Relaxed structures: P6/mmm VB2(10-12) on P4/nmm InBi(001)

5 cells of VB2(10-12) on 4 of InBi(001), with [4-2-2-3] along [110]; the film is strained by +3.1% and +2.9% in the plane and −0.7% along its normal. The learned potential PET-MAD placed the film on the substrate, for up to three pairs of terminations. DFT then relaxed up to 6 Å on each side of the interface, with the rest of the substrate held and the rest of the film rigid, and the same atoms of each slab alone.

The interface (80 B, 24 Bi, 24 In and 40 V atoms), relaxed in r2SCAN+rVV10:
168
Lattice="4.8673 4.8673 0 -9.7347 9.7347 0 0 0 38.4" pbc="T T F"
Bi 0.013 2.441 6.619
Bi -4.854 7.308 6.619
Bi 0.013 7.308 6.619
Bi -4.854 12.176 6.619
In 0.003 0.005 8.408
In -2.421 2.437 8.405
In -4.865 4.872 8.408
In 0.003 4.872 8.408
In -7.288 7.305 8.405
In -2.421 7.305 8.405
In -4.865 9.74 8.408
In -7.288 12.172 8.405
Bi -2.435 4.871 10.29
Bi 2.433 4.871 10.29
Bi -7.302 9.739 10.29
Bi -2.435 9.739 10.29
Bi 0 2.434 11.614
Bi -4.867 7.301 11.614
Bi 0 7.301 11.614
Bi -4.867 12.168 11.614
In 0 0 13.511
In -2.434 2.434 13.511
In 2.434 2.434 13.511
In -4.867 4.867 13.511
In 0 4.867 13.511
In -7.301 7.301 13.511
In -2.434 7.301 13.511
In -4.867 9.735 13.511
Bi -2.434 4.867 15.409
Bi 2.434 4.867 15.409
Bi -7.301 9.735 15.409
Bi -2.434 9.735 15.409
Bi -3.904 7.025 17.435
In -6.948 7.401 17.422
Bi -5.141 13.211 17.405
Bi -0.02 6.379 17.56
In -4.91 10.145 17.606
In -1.801 2.455 17.707
In -0.096 9.259 18.366
Bi 1.921 2.412 18.642
In -8.122 9.288 19.844
In -2.066 7.112 19.873
Bi -2.722 10.42 19.889
In 0.369 4.727 20.134
Bi 3.306 5.809 20.54
Bi -2.925 4.021 20.738
Bi -4.993 8.28 20.832
In -5.841 12.266 20.784
V -0.586 2.962 22.265
V -1.512 5.837 22.272
V -2.524 8.765 22.253
V -9.349 9.727 22.281
V -3.495 11.701 22.254
B 1.479 3.612 22.631
B 0.508 6.542 22.619
B -0.474 9.454 22.63
B -7.309 10.426 22.61
B -6.363 7.493 22.671
B 1.278 1.933 22.861
B 0.336 4.86 22.914
B -0.647 7.778 22.854
B -7.498 8.747 22.935
B -1.628 10.673 22.9
V -3.436 3.613 23.478
V 2.423 5.543 23.475
V -4.418 6.521 23.503
V -5.384 9.444 23.503
V -6.372 12.352 23.524
B -0.226 1.431 23.828
B -1.194 4.35 23.847
B -2.184 7.264 23.805
B -3.163 10.179 23.814
B -4.144 13.1 23.844
B -1.452 2.643 24.235
B 4.381 4.586 24.242
B -2.42 5.564 24.235
B -3.397 8.479 24.245
B -4.384 11.396 24.243
V 0.748 3.373 24.772
V -0.22 6.305 24.772
V -7.05 7.265 24.768
V -1.208 9.218 24.77
V -8.023 10.194 24.773
B 2.936 4.11 25.145
B -3.877 5.08 25.133
B 1.965 7.024 25.131
B -4.853 7.998 25.133
B -5.827 10.918 25.145
B 1.724 5.324 25.569
B -5.088 6.296 25.57
B 0.748 8.243 25.566
B -6.063 9.214 25.575
B -7.038 12.137 25.578
V -0.954 1.188 26.006
V -1.92 4.106 26.002
V -2.896 7.029 26.002
V -3.866 9.945 26.005
V -4.84 12.867 26.012
B 0.276 4.843 26.446
B -0.698 7.761 26.445
B -7.516 8.733 26.446
B -1.674 10.68 26.444
B 1.248 1.921 26.453
B 0.038 3.139 26.858
B -0.936 6.061 26.855
B -1.909 8.979 26.858
B -8.723 9.954 26.858
B -2.883 11.898 26.862
V 2.227 3.868 27.298
V -4.587 4.841 27.298
V 1.254 6.788 27.298
V -5.56 7.762 27.298
V -6.534 10.682 27.298
B -1.403 2.658 27.726
B 4.438 4.605 27.726
B -2.377 5.578 27.726
B -3.35 8.499 27.726
B -4.324 11.419 27.726
B -2.611 3.878 28.146
B 3.23 5.825 28.146
B -3.584 6.798 28.146
B -4.557 9.719 28.146
B -5.531 12.639 28.146
V 0.544 1.684 28.58
V -0.43 4.604 28.58
V -1.403 7.525 28.58
V -8.217 8.498 28.58
V -2.377 10.445 28.58
B 1.765 5.337 28.991
B -5.049 6.31 28.991
B 0.792 8.257 28.991
B -6.023 9.23 28.991
B -6.996 12.151 28.991
B 1.51 3.629 29.429
B 0.536 6.549 29.429
B -6.278 7.523 29.429
B -0.437 9.47 29.429
B -7.251 10.443 29.429
V -2.093 2.426 29.823
V 3.748 4.373 29.823
V -3.066 5.347 29.823
V -4.04 8.267 29.823
V -5.013 11.188 29.823
B 0.081 3.152 30.434
B -0.892 6.072 30.434
B -1.866 8.993 30.434
B -8.68 9.966 30.434
B -2.839 11.913 30.434
B -0.139 1.456 30.875
B -1.112 4.377 30.875
B -2.086 7.297 30.875
B -3.059 10.217 30.875
B -4.033 13.138 30.875
V 2.135 2.214 31.043
V 1.162 5.134 31.043
V -5.653 6.108 31.043
V 0.188 8.055 31.043
V -6.626 9.028 31.043
B -2.638 3.868 31.583
B 3.203 5.815 31.583
B -3.612 6.788 31.583
B -4.585 9.708 31.583
B -5.558 12.629 31.583
B 2.913 4.094 31.804
B -3.902 5.068 31.804
B 1.939 7.015 31.804
B -4.875 7.988 31.804
B -5.849 10.908 31.804

The strained slab of P6/mmm VB2(10-12) alone (80 B and 40 V atoms), relaxed in r2SCAN+rVV10:
120
Lattice="4.8673 4.8673 0 -9.7347 9.7347 0 0 0 23.04" pbc="T T F"
V -0.524 2.95 6.795
V -1.498 5.87 6.795
V -2.471 8.791 6.795
V -9.285 9.764 6.795
V -3.445 11.711 6.795
B 1.548 3.644 7.082
B 0.575 6.564 7.082
B -6.24 7.538 7.082
B -0.399 9.485 7.082
B -7.213 10.458 7.082
B 1.379 1.965 7.207
B 0.405 4.885 7.208
B -0.568 7.806 7.208
B -7.382 8.779 7.208
B -1.541 10.726 7.207
V -3.391 3.624 7.969
V 2.449 5.571 7.969
V -4.365 6.544 7.969
V -5.338 9.464 7.969
V -6.312 12.385 7.969
B -0.196 1.44 8.267
B -1.17 4.361 8.267
B -2.143 7.281 8.267
B -3.116 10.201 8.267
B -4.09 13.122 8.267
B -1.419 2.654 8.718
B 4.421 4.601 8.718
B -2.393 5.574 8.719
B -3.366 8.495 8.718
B -4.34 11.415 8.719
V 0.775 3.391 9.234
V -0.198 6.311 9.234
V -7.013 7.285 9.234
V -1.172 9.232 9.234
V -7.986 10.205 9.234
B 2.969 4.12 9.598
B -3.845 5.094 9.598
B 1.995 7.041 9.598
B -4.819 8.014 9.598
B -5.792 10.935 9.598
B 1.749 5.335 10.021
B -5.065 6.309 10.021
B 0.776 8.255 10.021
B -6.038 9.229 10.021
B -7.012 12.149 10.021
V -0.909 1.203 10.458
V -1.882 4.123 10.458
V -2.856 7.043 10.458
V -3.829 9.964 10.458
V -4.803 12.884 10.458
B 1.28 1.935 10.898
B 0.307 4.856 10.898
B -0.667 7.776 10.898
B -7.481 8.75 10.898
B -1.64 10.697 10.898
B 0.075 3.154 11.317
B -0.899 6.074 11.317
B -1.872 8.995 11.317
B -8.686 9.968 11.317
B -2.845 11.915 11.317
V 2.264 3.883 11.753
V -4.551 4.856 11.753
V 1.29 6.803 11.753
V -5.524 7.777 11.753
V -6.497 10.697 11.753
B -1.367 2.673 12.181
B 4.474 4.62 12.181
B -2.34 5.593 12.181
B -3.314 8.514 12.181
B -4.287 11.434 12.181
B -2.574 3.893 12.602
B 3.267 5.84 12.602
B -3.547 6.813 12.602
B -4.521 9.734 12.602
B -5.494 12.654 12.602
V 0.58 1.699 13.035
V -0.393 4.619 13.035
V -1.367 7.54 13.035
V -8.181 8.513 13.035
V -2.34 10.46 13.035
B 1.801 5.351 13.446
B -5.013 6.325 13.446
B 0.828 8.272 13.446
B -5.986 9.245 13.446
B -6.96 12.166 13.446
B 1.546 3.644 13.884
B 0.573 6.564 13.884
B -6.242 7.538 13.884
B -0.401 9.485 13.884
B -7.215 10.458 13.884
V -2.057 2.441 14.278
V 3.784 4.388 14.278
V -3.03 5.362 14.278
V -4.004 8.282 14.278
V -4.977 11.203 14.278
B 0.118 3.167 14.89
B -0.856 6.087 14.89
B -1.829 9.008 14.89
B -8.644 9.981 14.89
B -2.803 11.928 14.89
B -0.102 1.471 15.33
B -1.076 4.392 15.33
B -2.049 7.312 15.33
B -3.023 10.232 15.33
B -3.996 13.153 15.33
V 2.172 2.229 15.498
V 1.198 5.149 15.498
V -5.616 6.123 15.498
V 0.225 8.07 15.498
V -6.59 9.043 15.498
B -2.602 3.882 16.039
B 3.239 5.83 16.039
B -3.575 6.803 16.039
B -4.549 9.723 16.039
B -5.522 12.644 16.039
B 2.949 4.109 16.259
B -3.865 5.082 16.259
B 1.976 7.029 16.259
B -4.839 8.003 16.259
B -5.812 10.923 16.259

The interface (80 B, 24 Bi, 24 In and 40 V atoms), relaxed in r2SCAN+rVV10:
168
Lattice="4.8673 4.8673 0 -9.7347 9.7347 0 0 0 38.4" pbc="T T F"
Bi 0.013 2.441 6.668
Bi -4.854 7.308 6.668
Bi 0.013 7.308 6.668
Bi -4.854 12.176 6.668
In 0.003 0.005 8.457
In -2.421 2.437 8.454
In -4.865 4.872 8.457
In 0.003 4.872 8.457
In -7.288 7.305 8.454
In -2.421 7.305 8.454
In -4.865 9.74 8.457
In -7.288 12.172 8.454
Bi -2.435 4.871 10.339
Bi 2.433 4.871 10.339
Bi -7.302 9.739 10.339
Bi -2.435 9.739 10.339
Bi 0 2.434 11.664
Bi -4.867 7.301 11.664
Bi 0 7.301 11.664
Bi -4.867 12.168 11.664
In 0 0 13.561
In -2.434 2.434 13.561
In 2.434 2.434 13.561
In -4.867 4.867 13.561
In 0 4.867 13.561
In -7.301 7.301 13.561
In -2.434 7.301 13.561
In -4.867 9.735 13.561
Bi -2.434 4.867 15.458
Bi 2.434 4.867 15.458
Bi -7.301 9.735 15.458
Bi -2.434 9.735 15.458
Bi -4.746 7.19 16.883
Bi -0.237 7.225 16.898
In -4.856 10.256 17.428
Bi 0.712 2.284 17.555
In -2.237 2.624 17.832
Bi -5.541 13.159 18.233
In -7.411 7.823 18.294
In 0.003 4.896 18.73
In -0.069 9.678 18.753
In -2.552 7.325 19.026
In 0.252 0.84 20.144
Bi -2.726 10.161 20.059
Bi -2.471 4.777 20.543
Bi -5.801 9.024 20.608
Bi 2.114 5.61 20.662
In -6.433 12.155 20.815
B 1.17 1.783 22.139
B 0.217 4.699 22.234
B -7.629 8.563 22.174
B -1.676 10.54 22.197
B -0.71 7.634 22.263
B -8.778 9.807 22.443
B -0.006 3.017 22.487
B -0.987 5.93 22.498
B -1.922 8.824 22.514
B -2.919 11.753 22.514
V 2.069 3.73 23.038
V 1.077 6.625 23.048
V -5.706 7.583 23.048
V 0.135 9.504 23.04
V -6.662 10.484 23.055
B -1.518 2.506 23.272
B 4.324 4.448 23.287
B -2.493 5.414 23.325
B -3.456 8.327 23.273
B -4.43 11.254 23.276
B -2.714 3.712 23.731
B 3.13 5.671 23.719
B -3.702 6.635 23.69
B -4.661 9.553 23.695
B -5.634 12.485 23.689
V 0.449 1.53 24.222
V -2.49 10.279 24.238
V -0.545 4.46 24.279
V -1.513 7.341 24.279
V -8.309 8.337 24.265
B -5.139 6.144 24.647
B -6.113 9.066 24.65
B -7.087 11.999 24.632
B 1.671 5.191 24.651
B 0.698 8.109 24.666
B 1.422 3.478 25.087
B 0.446 6.394 25.102
B -6.368 7.364 25.09
B -0.529 9.311 25.091
B -7.341 10.289 25.091
V -2.213 2.259 25.528
V 3.625 4.215 25.527
V -3.2 5.184 25.542
V -4.165 8.099 25.522
V -5.143 11.026 25.518
B -8.798 9.804 25.949
B -0.031 2.989 25.953
B -1.007 5.91 25.969
B -1.985 8.831 25.956
B -2.958 11.75 25.953
B -0.279 1.285 26.368
B -1.249 4.203 26.376
B -2.226 7.128 26.379
B -3.206 10.046 26.367
B -4.176 12.967 26.374
V 1.914 2.016 26.791
V 0.941 4.938 26.8
V -5.88 5.911 26.795
V -0.037 7.856 26.805
V -6.849 8.828 26.794
B -2.712 3.719 27.232
B 3.129 5.666 27.232
B -3.685 6.639 27.232
B -4.659 9.56 27.232
B -5.632 12.48 27.232
B 2.912 3.971 27.66
B -3.902 4.944 27.66
B 1.939 6.891 27.66
B -4.875 7.865 27.66
B -5.849 10.785 27.66
V -0.736 2.754 28.098
V -1.71 5.675 28.098
V -2.683 8.595 28.098
V -9.498 9.569 28.098
V -3.657 11.516 28.098
B 1.469 3.49 28.525
B 0.495 6.411 28.525
B -6.319 7.384 28.525
B -0.478 9.331 28.525
B -7.293 10.305 28.525
B 1.233 1.79 28.952
B 0.259 4.71 28.952
B -0.714 7.631 28.952
B -7.528 8.604 28.952
B -1.687 10.551 28.952
V -3.402 3.487 29.321
V 2.438 5.434 29.321
V -4.376 6.407 29.321
V -5.349 9.328 29.321
V -6.323 12.248 29.321
B -0.209 1.309 29.849
B -1.183 4.23 29.849
B -2.156 7.15 29.849
B -3.13 10.07 29.849
B -4.103 12.991 29.849
B -1.423 2.527 30.288
B 4.418 4.474 30.288
B -2.396 5.447 30.288
B -3.37 8.368 30.288
B -4.343 11.288 30.288
V 0.803 3.267 30.593
V -0.17 6.188 30.593
V -6.984 7.161 30.593
V -1.144 9.108 30.593
V -7.958 10.082 30.593
B 2.882 3.961 31.31
B -3.933 4.934 31.31
B 1.908 6.881 31.31
B -4.906 7.855 31.31
B -5.88 10.775 31.31
B 1.72 5.197 31.471
B -5.094 6.17 31.471
B 0.747 8.117 31.471
B -6.067 9.09 31.471
B -7.041 12.011 31.471
V -2.032 3.947 31.771
V 3.809 5.894 31.771
V -3.005 6.867 31.771
V -3.979 9.787 31.771
V -4.952 12.708 31.771

The strained slab of P6/mmm VB2(10-12) alone (80 B and 40 V atoms), relaxed in r2SCAN+rVV10:
120
Lattice="4.8673 4.8673 0 -9.7347 9.7347 0 0 0 23.04" pbc="T T F"
B 1.261 1.844 6.788
B 0.287 4.764 6.788
B -0.686 7.685 6.788
B -7.5 8.658 6.788
B -1.66 10.605 6.788
B 0.035 3.059 7.02
B -0.938 5.979 7.02
B -1.912 8.899 7.02
B -8.726 9.873 7.019
B -2.885 11.82 7.02
V 2.058 3.73 7.527
V 1.085 6.65 7.527
V -5.729 7.624 7.527
V 0.111 9.571 7.527
V -6.703 10.544 7.527
B -1.498 2.546 7.747
B 4.343 4.493 7.747
B -2.471 5.466 7.747
B -3.445 8.387 7.747
B -4.418 11.307 7.747
B -2.708 3.767 8.162
B 3.133 5.714 8.162
B -3.681 6.687 8.162
B -4.655 9.608 8.162
B -5.628 12.528 8.162
V 0.425 1.565 8.761
V -0.549 4.485 8.761
V -1.522 7.405 8.761
V -8.337 8.379 8.761
V -2.496 10.326 8.761
B 1.691 5.232 9.137
B -5.123 6.205 9.137
B 0.717 8.152 9.137
B -6.097 9.125 9.137
B -7.07 12.046 9.137
B 1.435 3.524 9.579
B 0.462 6.444 9.579
B -6.352 7.418 9.579
B -0.512 9.364 9.579
B -7.326 10.338 9.579
V -2.205 2.311 10.01
V 3.636 4.258 10.01
V -3.178 5.232 10.01
V -4.152 8.152 10.01
V -5.125 11.072 10.01
B -0.022 3.039 10.448
B -0.995 5.959 10.448
B -1.969 8.88 10.448
B -8.783 9.853 10.448
B -2.942 11.8 10.448
B -0.271 1.332 10.861
B -1.244 4.252 10.861
B -2.218 7.172 10.861
B -3.192 10.093 10.861
B -4.165 13.013 10.861
V 1.925 2.064 11.283
V 0.952 4.984 11.283
V -5.862 5.958 11.283
V -0.022 7.905 11.283
V -6.836 8.878 11.283
B -2.699 3.767 11.718
B 3.142 5.714 11.718
B -3.673 6.688 11.718
B -4.646 9.608 11.718
B -5.619 12.528 11.718
B 2.925 4.019 12.146
B -3.889 4.992 12.146
B 1.952 6.94 12.146
B -4.862 7.913 12.146
B -5.836 10.833 12.146
V -0.724 2.803 12.584
V -1.697 5.723 12.584
V -2.671 8.644 12.584
V -9.485 9.617 12.584
V -3.644 11.564 12.584
B 1.481 3.539 13.011
B 0.508 6.459 13.011
B -6.306 7.433 13.011
B -0.465 9.379 13.011
B -7.28 10.353 13.011
B 1.246 1.838 13.438
B 0.272 4.759 13.438
B -0.701 7.679 13.438
B -7.515 8.652 13.438
B -1.675 10.599 13.438
V -3.39 3.535 13.807
V 2.451 5.482 13.807
V -4.363 6.456 13.807
V -5.337 9.376 13.807
V -6.31 12.296 13.807
B -0.196 1.357 14.336
B -1.17 4.278 14.336
B -2.143 7.198 14.336
B -3.117 10.119 14.336
B -4.09 13.039 14.336
B -1.41 2.575 14.775
B 4.431 4.522 14.775
B -2.383 5.496 14.775
B -3.357 8.416 14.775
B -4.33 11.336 14.775
V 0.816 3.316 15.079
V -0.157 6.236 15.079
V -6.972 7.21 15.079
V -1.131 9.156 15.079
V -7.945 10.13 15.079
B 2.894 4.009 15.796
B -3.92 4.983 15.796
B 1.921 6.93 15.796
B -4.893 7.903 15.796
B -5.867 10.823 15.796
B 1.733 5.245 15.957
B -5.081 6.218 15.957
B 0.76 8.165 15.957
B -6.055 9.139 15.957
B -7.028 12.059 15.957
V -1.045 1.075 16.258
V -2.019 3.995 16.258
V -2.992 6.915 16.258
V -3.966 9.836 16.258
V -4.939 12.756 16.258
